Relaxed structures: amorphous Ge34Sb27Se39

A learned potential made each cell by melting and quenching, and DFT then relaxed it at 0 K.

A cell of the glass, with its volume free (Ge33Sb26Se38), relaxed in r2SCAN+rVV10:
97
Lattice="13.9949 0 0 0 13.9949 0 0 0 13.9949" pbc="T T T"
Se 10.179 0.598 0.24
Se 9.938 8.046 0.173
Se 2.179 10.57 0.275
Ge 8.759 5.935 0.377
Ge 7.377 1.15 0.696
Se 4.51 1.955 0.712
Se 0.332 7.075 0.655
Ge 8.207 9.653 0.757
Se 12.351 10.349 1.347
Sb 11.35 2.787 1.376
Se 4.425 7.622 1.374
Sb 5.025 11.994 1.7
Se 1.105 3.137 1.975
Sb 2.755 13.783 2.001
Sb 3.583 4.063 2.178
Ge 11.644 8.071 2.181
Ge 0.753 9.925 2.226
Ge 8.785 2.854 2.344
Se 8.217 5.247 2.541
Ge 12.79 12.759 2.66
Se 6.911 13.621 2.723
Ge 8.46 10.15 3.183
Se 1.1 12.156 3.5
Se 12.508 1.341 3.559
Se 12.025 5.01 3.67
Sb 9.404 12.634 3.716
Sb 1.365 6.317 3.879
Se 9.89 8.434 3.91
Sb 3.094 8.639 3.883
Sb 5.207 2.577 4.133
Ge 13.872 3.352 4.377
Sb 6.141 10.152 4.443
Sb 2.849 1.08 4.603
Se 11.796 11.465 4.669
Se 9.03 2.619 4.778
Sb 5.474 7.286 4.984
Sb 13.549 8.261 5.074
Ge 10.964 1.046 5.534
Ge 10.616 4.43 5.556
Ge 4.911 4.557 5.921
Sb 8.462 6.137 5.921
Sb 4.105 12.84 5.933
Se 1.707 9.536 6.135
Ge 8.364 12.379 6.23
Ge 1.403 5.696 6.484
Sb 6.492 0.274 6.597
Ge 7.482 10.146 6.715
Se 11.955 2.919 6.873
Ge 11.993 11.995 6.997
Sb 12.896 6.3 7.136
Ge 6.906 4.563 7.438
Ge 2.522 7.652 7.503
Sb 2.953 3.908 7.61
Ge 4.97 7.85 7.575
Sb 9.295 8.318 7.589
Se 13.594 13.676 7.592
Se 12.778 10.021 8.01
Se 9.988 12.815 7.959
Sb 8.458 2.585 8.311
Sb 5.414 10.415 8.346
Se 3.271 13.624 8.374
Ge 1.81 1.7 8.875
Ge 5.66 13.431 9.152
Sb 5.893 6.083 9.382
Ge 13.64 7.012 9.615
Se 9.74 4.382 9.707
Se 1.802 8.138 9.731
Ge 11.023 9.873 9.74
Ge 13.551 13.112 9.938
Sb 8.296 7.49 10.142
Ge 6.767 1.555 10.186
Sb 2.739 5.143 10.363
Se 0.078 4.802 10.477
Ge 6.873 9.8 10.489
Se 1.33 11.692 10.524
Se 3.341 2.516 10.716
Se 8.454 13.755 10.756
Se 11.685 12.106 11.009
Se 13.707 1.225 11.127
Se 12.131 8.056 11.071
Ge 9.294 3.137 11.708
Ge 10.552 0.876 11.753
Ge 7.27 11.897 11.88
Se 5.013 9.302 12.018
Se 3.899 13.304 12.034
Se 6.885 3.084 12.07
Sb 0.046 11.423 12.784
Ge 2.839 1.268 12.918
Se 6.837 6.239 13.034
Se 10.457 4.657 13.311
Se 2.888 4.967 13.258
Sb 2.508 7.679 13.437
Se 9.105 11.358 13.364
Ge 5.855 13.248 13.424
Sb 0.233 0.382 13.551
Ge 0.451 4.646 13.814
Ge 6.166 8.399 13.877

A cell of the glass, with its volume free (Ge35Sb28Se40), relaxed in r2SCAN+rVV10:
103
Lattice="14.1452 0 0 0 14.1452 0 0 0 14.1452" pbc="T T T"
Sb 11.306 4.639 0.043
Se 3.259 13.637 0.026
Sb 14.099 7.991 0.279
Ge 2.94 5.607 0.601
Sb 9.76 2.293 0.731
Sb 0.368 2.447 0.888
Ge 5.442 5.823 1.143
Sb 4.071 11.464 1.214
Ge 9.62 10.903 1.372
Ge 6.897 11.586 1.433
Se 14.03 12.601 1.464
Ge 1.658 0.122 1.727
Se 7.238 4.304 1.66
Se 6.542 8.073 1.748
Sb 6.118 1.198 1.953
Ge 12.101 1.87 2
Se 13.527 6.295 2.214
Sb 8.723 6.65 2.314
Sb 1.331 4.627 2.614
Se 10.179 8.926 2.598
Ge 1.785 10.301 2.566
Se 2.946 8.094 2.975
Ge 12.613 13.78 2.961
Se 5.599 13.071 3.242
Se 3.944 2.341 3.317
Se 10.598 12.524 3.251
Sb 8.443 1.26 3.81
Ge 5.137 8.481 3.81
Se 11.883 3.372 3.898
Ge 2.917 0.008 4.012
Se 13.207 9.513 4.062
Se 5.566 6.291 4.837
Se 2.122 11.375 4.812
Sb 7.559 3.723 5.021
Sb 11.913 7.393 4.988
Ge 11.046 10.739 5.107
Ge 3.106 5.891 5.285
Ge 13.217 14.095 5.323
Se 1.125 1.188 5.436
Ge 5.13 2.615 5.405
Sb 7.958 11.008 5.397
Sb 11.004 1.565 5.631
Ge 7.477 13.646 5.629
Se 0.129 6.42 5.694
Sb 5.204 10.295 5.859
Se 8.589 7.259 6.075
Ge 0.355 10.26 6.068
Sb 5.092 0.263 6.633
Se 3.499 3.845 6.674
Sb 13.7 4.053 6.909
Ge 6.277 7.557 6.948
Sb 12.653 12.102 6.909
Se 11.735 8.72 7.277
Se 3.102 7.442 7.417
Ge 0.639 8.085 7.647
Ge 7.881 3.36 7.682
Se 11.468 5.098 7.728
Se 8.802 14.115 7.731
Ge 2.321 0.733 7.777
Ge 9.397 8.484 7.948
Ge 10.344 2.971 7.987
Sb 8.751 11.088 8.225
Se 2.33 12.408 8.16
Ge 5.956 11.011 8.594
Sb 6.724 1.226 8.846
Se 13.98 1.307 8.829
Sb 7.065 5.455 9.12
Ge 0.886 4.69 9.208
Ge 2.944 6.054 9.464
Sb 4.67 3.992 9.591
Se 5.573 8.923 9.915
Se 9.632 7.34 10.103
Se 13.223 11.487 10.14
Sb 12.106 13.815 10.06
Se 1.133 9.115 10.439
Ge 1.137 2.462 10.489
Sb 12.188 8.053 10.505
Ge 2.719 12.793 10.478
Se 10.235 2.711 10.574
Ge 13.318 5.664 10.697
Se 3.133 1.074 10.76
Se 5.21 12.452 10.899
Se 9.332 13.255 11.302
Ge 8.425 4.448 11.409
Sb 9.407 10.608 11.394
Ge 2.836 7.561 11.519
Ge 11.997 3.906 11.758
Ge 5.392 10.238 11.844
Sb 0.966 11.216 11.983
Ge 5.15 4.118 12.238
Se 7.056 2.645 12.315
Ge 13.755 2.309 12.435
Se 13.013 0.035 12.509
Sb 0.939 5.931 12.722
Se 5.826 6.335 12.887
Se 7.431 10.02 13.102
Ge 11.672 7.984 13.184
Se 3.6 9.725 13.325
Se 11.194 10.424 13.37
Sb 9.288 6.554 13.539
Sb 9.878 13.682 13.823
Se 3.645 3.35 13.935
Se 7.25 13.554 14.121

A cell of the glass, with its volume free (Ge33Sb26Se38), relaxed in r2SCAN+rVV10:
97
Lattice="13.9096 0 0 0 13.9096 0 0 0 13.9096" pbc="T T T"
Sb 7.364 7.991 0.084
Sb 7.831 1.214 0.162
Sb 13.197 3.236 0.336
Se 9.509 10.992 0.427
Ge 3.64 5.966 0.733
Sb 7.315 5.192 0.805
Ge 1.194 6.425 1.059
Se 1.236 8.852 1.073
Ge 11.863 10.042 1.086
Se 11.938 13.533 1.427
Se 10.822 3.303 1.451
Se 10.992 7.812 1.914
Se 6.118 11.658 2.235
Sb 5.964 2.176 2.327
Sb 9.557 12.911 2.296
Ge 8.819 9.294 2.403
Ge 4.853 9.57 2.45
Se 1.803 12.052 2.565
Sb 1.853 2.239 2.7
Sb 4.921 5.22 2.999
Sb 8.985 5.232 3.219
Ge 12.76 11.404 3.252
Ge 0.956 5.938 3.463
Ge 2.811 10.155 3.691
Se 7.946 2.956 3.929
Se 12.833 4.69 3.909
Ge 5.597 7.699 3.913
Ge 2.82 13.905 3.885
Se 10.248 11.06 4.031
Sb 5.522 13.601 3.974
Ge 2.704 4.363 4.18
Ge 13.7 2.498 4.462
Se 7.894 7.367 4.501
Ge 1.406 8.203 4.568
Se 11.686 1.275 4.828
Se 13.178 9.243 5.069
Ge 12.949 13.147 5.148
Se 3.894 10.906 5.644
Sb 11.262 6.646 5.917
Ge 1.366 13.738 5.876
Se 4.608 1.951 5.968
Se 8.307 0.299 6.057
Ge 7.055 12.043 6.125
Ge 4.699 7.688 6.22
Ge 3.003 3.631 6.563
Se 10.154 4.317 6.584
Se 5.393 5.346 6.647
Se 0.832 2.093 6.698
Se 2.351 7.676 6.733
Se 11.98 12.054 7.09
Ge 13.762 10.436 7.167
Se 13.404 6.051 7.314
Sb 2.192 11.821 7.547
Se 10.073 8.234 7.588
Se 5.375 12.858 7.956
Ge 8.1 3.455 8.07
Se 5.853 8.606 8.12
Ge 5.7 1.466 8.156
Se 8.601 11.093 8.181
Ge 8.977 13.531 8.208
Sb 12.091 4.065 8.436
Ge 5.818 6.312 8.795
Sb 11.165 0.69 9.136
Ge 2.868 3.749 9.107
Ge 11.394 7.931 9.512
Sb 13.871 8.997 9.51
Se 3.606 1.55 9.583
Ge 7.178 12.616 9.608
Se 0.477 13.29 9.605
Se 7.752 5.343 9.718
Se 9.535 2.588 9.953
Se 0.757 3.779 10.182
Ge 4.145 5.464 10.338
Se 11.182 5.673 10.301
Ge 12.892 11.487 10.438
Ge 0.433 6.193 10.775
Se 3.536 11.286 10.91
Sb 10.513 12.557 11.106
Se 2.757 7.095 11.266
Sb 7.567 8.842 11.252
Ge 1.8 12.68 11.501
Sb 6.051 1.331 11.708
Sb 10.389 9.041 11.72
Sb 7.247 11.628 12.145
Se 12.648 1.769 12.187
Sb 5.679 4.239 12.152
Se 13.871 11.656 12.765
Se 2.04 0.618 12.919
Sb 13.501 9.007 12.951
Ge 4.676 11.433 13.116
Ge 10.838 0.446 13.16
Ge 13.465 5.726 13.182
Sb 9.282 3.584 13.293
Sb 10.826 6.604 13.41
Se 3.569 3.76 13.63
Sb 4.425 0.228 13.807
Sb 4.498 8.568 13.875

A cell of the glass, with its volume free (Ge35Sb28Se40), relaxed in r2SCAN+rVV10:
103
Lattice="14.2927 0 0 0 14.2927 0 0 0 14.2927" pbc="T T T"
Se 3.275 3.221 0.103
Se 3.993 10.549 0.129
Se 12.09 10.319 0.416
Sb 10.111 3.48 0.599
Sb 0.716 12.684 0.733
Se 6.86 2.883 0.901
Sb 9.636 13.763 1.071
Ge 14.223 0.894 1.189
Ge 5.138 4.668 1.188
Ge 9.688 6.105 1.178
Sb 7.429 11.867 1.262
Se 4.777 14.278 1.258
Sb 7.209 7.306 1.374
Se 0.29 8.304 1.715
Ge 1.757 2.446 1.833
Sb 8.885 9.544 2.123
Ge 3.569 9.893 2.429
Ge 11.283 3.05 2.939
Ge 12.825 4.96 2.934
Se 11.223 6.806 2.915
Ge 12.596 0.94 3.038
Sb 1.249 4.784 2.991
Ge 3.162 7.44 3.079
Sb 1.744 11.755 3.236
Sb 11.32 12.928 3.221
Sb 3.629 1.235 3.284
Ge 5.051 3.681 3.547
Se 7.959 0.792 3.661
Ge 0.31 9.517 3.76
Se 5.503 9.946 3.782
Sb 6.266 12.468 3.866
Sb 7.666 3.38 4.265
Se 7.408 6.707 4.676
Se 12.447 9.789 4.687
Ge 1.922 13.957 4.771
Ge 14.068 0.981 4.99
Ge 5.03 7.168 5.024
Se 1.653 7.963 4.97
Ge 10.515 4.204 5.072
Ge 0.433 3.348 5.197
Se 4.068 4.829 5.418
Se 12.979 5.076 5.392
Se 8.158 11.521 5.353
Sb 9.507 13.818 5.394
Se 5.062 0.807 6.149
Se 10.937 2.126 6.346
Ge 8.883 6.174 6.655
Se 7.443 3.398 6.828
Se 10.004 8.573 6.767
Ge 3.112 14.003 6.929
Ge 12.88 10.608 6.952
Se 0.378 12.158 7.096
Se 1.583 3.463 7.274
Se 3.083 9.994 7.268
Sb 13.308 0.126 7.383
Ge 4.812 8.272 7.371
Sb 4.972 3.065 7.683
Sb 10.474 11.666 7.864
Se 13.828 8.681 7.983
Se 11.744 5.552 8.347
Ge 11.627 7.877 8.333
Ge 3.809 12.031 8.303
Sb 1.497 1.187 8.535
Sb 9.921 2.917 8.615
Sb 6.43 12.227 8.633
Se 3.906 6.652 8.913
Se 7.803 6.68 8.912
Sb 6.771 9.315 9.002
Ge 5.893 5.234 9.403
Se 6.025 1.265 9.544
Sb 8.922 0.341 9.553
Ge 9.393 10.101 9.833
Se 11.263 13.195 9.87
Se 12.118 2.602 10.105
Se 0.567 5.21 10.15
Se 2.457 12.501 10.338
Se 11.105 8.611 10.531
Se 3.439 3.304 10.691
Sb 12.167 5.106 10.89
Sb 1.585 7.498 11.179
Ge 5.956 11.872 11.24
Se 9.126 4.368 11.403
Sb 5.222 9.263 11.469
Ge 4.813 1.528 11.61
Ge 6.745 5.152 11.803
Se 0.749 1.486 11.938
Ge 4.066 13.373 11.89
Ge 1.472 3.783 11.998
Sb 9.084 1.796 12.086
Ge 9.677 11.221 12.075
Se 7.86 12.758 12.398
Sb 7.428 7.743 12.74
Ge 6.648 2.772 12.802
Se 13.861 7.407 12.813
Se 3.332 6.564 12.869
Sb 12.815 1.474 13.264
Se 10.596 7.085 13.502
Sb 11.563 12.554 13.473
Se 12.559 3.99 13.882
Ge 9.849 9.362 13.92
Ge 0.15 9.593 13.867
Ge 1.653 5.238 14.085
Ge 3.295 12.859 14.249

A cell of the glass, with its volume free (Ge33Sb26Se38), relaxed in r2SCAN+rVV10:
97
Lattice="14.1475 0 0 0 14.1475 0 0 0 14.1475" pbc="T T T"
Se 3.229 13.202 0.054
Se 7.106 2.405 0.392
Se 5.775 6.033 0.536
Ge 11.885 12.246 0.45
Ge 1.135 14.123 0.8
Se 0.1 5.778 0.91
Sb 0.677 9.835 0.918
Ge 3.426 11.068 1.112
Ge 5.33 3.77 1.184
Ge 12.451 4.241 1.365
Ge 2.936 3.061 1.466
Sb 9.227 9.493 1.632
Ge 6.938 10.859 1.944
Se 10.779 5.745 2.247
Se 6.514 13.194 2.323
Ge 1.958 5.151 2.377
Se 3.075 7.26 2.365
Se 11.827 12.721 2.77
Se 9.382 1.429 2.959
Se 13.03 2.788 3.18
Sb 7.73 7.474 3.251
Sb 13.438 8.956 3.253
Sb 3.478 1.282 3.393
Se 5.638 3.55 3.52
Sb 0.85 14.109 3.465
Sb 5.556 9.337 3.662
Sb 10.809 10.552 3.877
Sb 2.598 11.871 3.996
Ge 8.059 13.892 4
Sb 11.935 6.557 4.414
Sb 8.113 3.12 4.48
Ge 1.654 5.089 4.801
Ge 13.468 4.455 4.889
Ge 2.824 7.422 4.897
Ge 8.965 11.974 5.214
Se 5.061 6.298 5.3
Ge 2.51 2.841 5.354
Sb 0.951 9.931 5.36
Se 9.119 7.964 5.528
Ge 6.897 10.641 5.527
Se 6.971 1.084 5.689
Sb 3.575 13.529 6.25
Ge 9.922 5.495 6.449
Ge 13.146 11.72 6.367
Sb 10.601 2.48 6.693
Sb 0.75 1.333 6.796
Se 4.222 3.145 7.06
Ge 7.518 8.844 7.111
Se 12.087 9.588 7.117
Ge 5.469 11.81 7.058
Ge 6.125 6.832 7.314
Sb 13.124 3.588 7.399
Se 7.716 5.013 7.503
Ge 9.35 12.532 7.611
Ge 2.79 5.689 7.843
Se 3.881 10.102 7.75
Sb 11.51 14.136 7.979
Se 11.433 6.333 8.245
Ge 2.61 12.125 8.328
Ge 2.557 2.27 8.591
Ge 10.443 10.53 8.563
Se 0.239 11.945 8.614
Se 1.39 7.81 8.668
Ge 7.118 12.503 8.765
Sb 6.687 0.953 9.127
Sb 9.384 2.841 9.303
Se 4.823 6.334 9.281
Sb 8.82 8.625 9.416
Se 1.706 4.269 9.605
Ge 13.708 9.635 9.737
Ge 4.093 0.89 10.005
Sb 3.283 8.534 10.245
Sb 10.71 5.132 10.452
Se 11.64 11.461 10.451
Se 3.272 12.834 10.527
Sb 11.065 0.936 10.757
Sb 7.59 10.808 10.827
Sb 12.787 3.249 11.327
Se 7.102 4.478 11.304
Se 1.351 10.35 11.498
Se 7.472 0.46 11.557
Se 13.331 7.08 11.927
Se 4.072 2.154 12.046
Ge 6.412 2.42 12.291
Ge 5.956 9 12.318
Ge 10.065 10.647 12.269
Ge 0.848 5.225 12.417
Se 2.83 6.986 12.597
Ge 0.918 8.422 12.839
Se 8.159 8.015 12.94
Se 13.505 13.556 13.449
Sb 8.034 5.467 13.55
Se 11.424 3.154 13.641
Se 9.794 12.701 13.615
Se 5.775 10.965 13.947
Se 1.274 2.243 14.116
Se 12.333 9.961 14.062

A cell of the glass, with its volume free (Ge35Sb28Se40), relaxed in r2SCAN+rVV10:
103
Lattice="14.3062 0 0 0 14.3062 0 0 0 14.3062" pbc="T T T"
Sb 2.851 6.019 0.206
Ge 5.993 3.379 0.345
Ge 13.6 5.094 0.625
Ge 6.635 5.842 0.606
Ge 11.897 9.563 0.779
Se 9.876 12.899 1.247
Ge 10.354 7.635 1.273
Se 2.547 1.765 1.49
Se 14.204 9.315 1.472
Se 13.606 13.241 1.74
Ge 11.789 11.715 2.032
Se 1.125 5.333 2.096
Se 4.616 6.255 2.061
Ge 12.029 0.796 2.211
Sb 5.128 1.572 2.242
Se 11.934 5.962 2.187
Se 8.181 1.491 2.42
Sb 9.893 3.51 2.59
Se 7.86 5.16 2.774
Sb 7.279 9.315 3.106
Se 2.737 9.088 3.168
Se 13.526 2.463 3.38
Se 3.574 12.977 3.417
Ge 1.387 1.622 3.599
Sb 9.233 7.353 3.731
Ge 13.588 7.531 3.674
Ge 8.79 0.355 4.42
Se 11.582 8.821 4.517
Ge 2.842 10.993 4.479
Se 7.3 12.852 4.536
Se 11.133 0.099 4.555
Ge 8.788 10.97 4.59
Sb 11.46 11.489 4.673
Ge 4.735 2.629 4.753
Se 2.425 3.34 4.98
Sb 2.887 6.997 4.978
Ge 5.392 8.344 5.004
Ge 2.002 13.984 5.045
Se 6.075 4.429 5.455
Se 12.845 5.586 5.487
Se 0.836 11.903 5.466
Sb 10.484 3.274 5.622
Se 4.587 10.518 6.11
Se 8.396 1.807 6.245
Se 5.274 0.823 6.293
Se 9.184 5.424 6.434
Se 13.822 0.987 6.827
Se 8.541 10.114 6.841
Ge 4.447 5.469 6.876
Sb 0.716 6.196 6.866
Ge 3.11 0.416 7.224
Ge 0.551 3.222 7.217
Ge 11.282 6.214 7.3
Ge 3.448 8.586 7.411
Sb 0.211 8.987 7.427
Se 5.78 7.477 7.47
Sb 11.721 8.781 8.011
Sb 7.413 12.142 8.035
Sb 9.909 13.747 8.11
Ge 2.483 2.411 8.572
Sb 2.978 12.514 8.781
Sb 0.11 12.149 8.885
Ge 4.022 4.345 9.071
Se 11.327 4.627 9.073
Ge 7.185 2.091 9.209
Sb 13.337 0.498 9.351
Sb 13.884 5.049 9.487
Se 11.028 11.858 9.616
Se 2.507 6.157 9.705
Sb 13.63 8.001 10.046
Se 9.24 0.948 10.113
Se 5.567 0.439 10.181
Ge 8.775 11.235 10.165
Se 8.843 8.76 10.379
Ge 1.257 1.548 10.491
Sb 3.817 8.734 10.549
Se 5.287 10.975 11.028
Se 7.561 3.759 11.223
Ge 5.221 4.596 11.284
Sb 2.535 13.673 11.41
Ge 11.076 7.887 11.708
Sb 0.265 11.913 11.768
Sb 0.994 3.862 11.852
Ge 6.866 0.022 12.125
Se 11.581 3.125 12.161
Ge 1.871 9.763 12.28
Ge 8.404 12.351 12.324
Sb 5.261 7.05 12.49
Ge 7.742 8.205 12.512
Se 11.39 10.111 12.827
Se 4.204 3.235 13.013
Ge 7.58 2.206 13.115
Se 13.662 6.702 13.129
Sb 10.715 13.427 13.115
Sb 9.447 6.361 13.427
Ge 5.411 11.141 13.372
Sb 13.541 2.662 13.79
Sb 10.1 1.902 13.901
Ge 1.106 8.124 14.029
Sb 7.854 10.378 14.134
Se 5.452 13.5 14.11
Se 3.181 10.723 14.226
Ge 2.875 13.421 14.229
